Relaxed structures: Pt7Zn12 with Bi on 5 of 24 Zn sites

The cell and atoms relaxed within their starting symmetry. The learned potential PET-MAD chose the sites of any additives.

The crystal (Bi5Pt14Zn19), relaxed in r2SCAN:
{"group": "Pm", "cell": {"a": 6.832, "b": 2.886, "c": 32.595, "beta": 90.87}, "sites": [["Bi", "1b", 0.051, 0.5, 0.7501], ["Bi", "1b", 0.1969, 0.5, 0.9641], ["Bi", "1b", 0.2358, 0.5, 0.8639], ["Bi", "1b", 0.5661, 0.5, 0.7947], ["Bi", "1b", 0.7317, 0.5, 0.907], ["Pt", "1a", 0.0093, 0, 0.1709], ["Pt", "1a", 0.0221, 0, 0.2986], ["Pt", "1a", 0.0367, 0, 0.4258], ["Pt", "1a", 0.0936, 0, 0.0563], ["Pt", "1a", 0.4031, 0, 0.7209], ["Pt", "1a", 0.4841, 0, 0.3564], ["Pt", "1a", 0.4952, 0, 0.4851], ["Pt", "1a", 0.511, 0, 0.6109], ["Pt", "1a", 0.5482, 0, 0.1123], ["Pt", "1a", 0.5544, 0, 0.9883], ["Pt", "1a", 0.5619, 0, 0.2398], ["Pt", "1a", 0.9014, 0, 0.8323], ["Pt", "1a", 0.9571, 0, 0.6713], ["Pt", "1a", 0.9589, 0, 0.542], ["Zn", "1b", 0.1397, 0.5, 0.3608], ["Zn", "1b", 0.1798, 0.5, 0.4915], ["Zn", "1b", 0.234, 0.5, 0.1211], ["Zn", "1b", 0.2408, 0.5, 0.5744], ["Zn", "1b", 0.2702, 0.5, 0.6582], ["Zn", "1b", 0.287, 0.5, 0.2048], ["Zn", "1b", 0.3365, 0.5, 0.2895], ["Zn", "1b", 0.3875, 0.5, 0.4219], ["Zn", "1b", 0.4302, 0.5, 0.0489], ["Zn", "1b", 0.6191, 0.5, 0.5468], ["Zn", "1b", 0.6468, 0.5, 0.6806], ["Zn", "1b", 0.6639, 0.5, 0.1745], ["Zn", "1b", 0.7071, 0.5, 0.3064], ["Zn", "1b", 0.7632, 0.5, 0.3901], ["Zn", "1b", 0.8086, 0.5, 0.4748], ["Zn", "1b", 0.8312, 0.5, 0.0177], ["Zn", "1b", 0.8623, 0.5, 0.1031], ["Zn", "1b", 0.8642, 0.5, 0.6084], ["Zn", "1b", 0.9094, 0.5, 0.236]]}
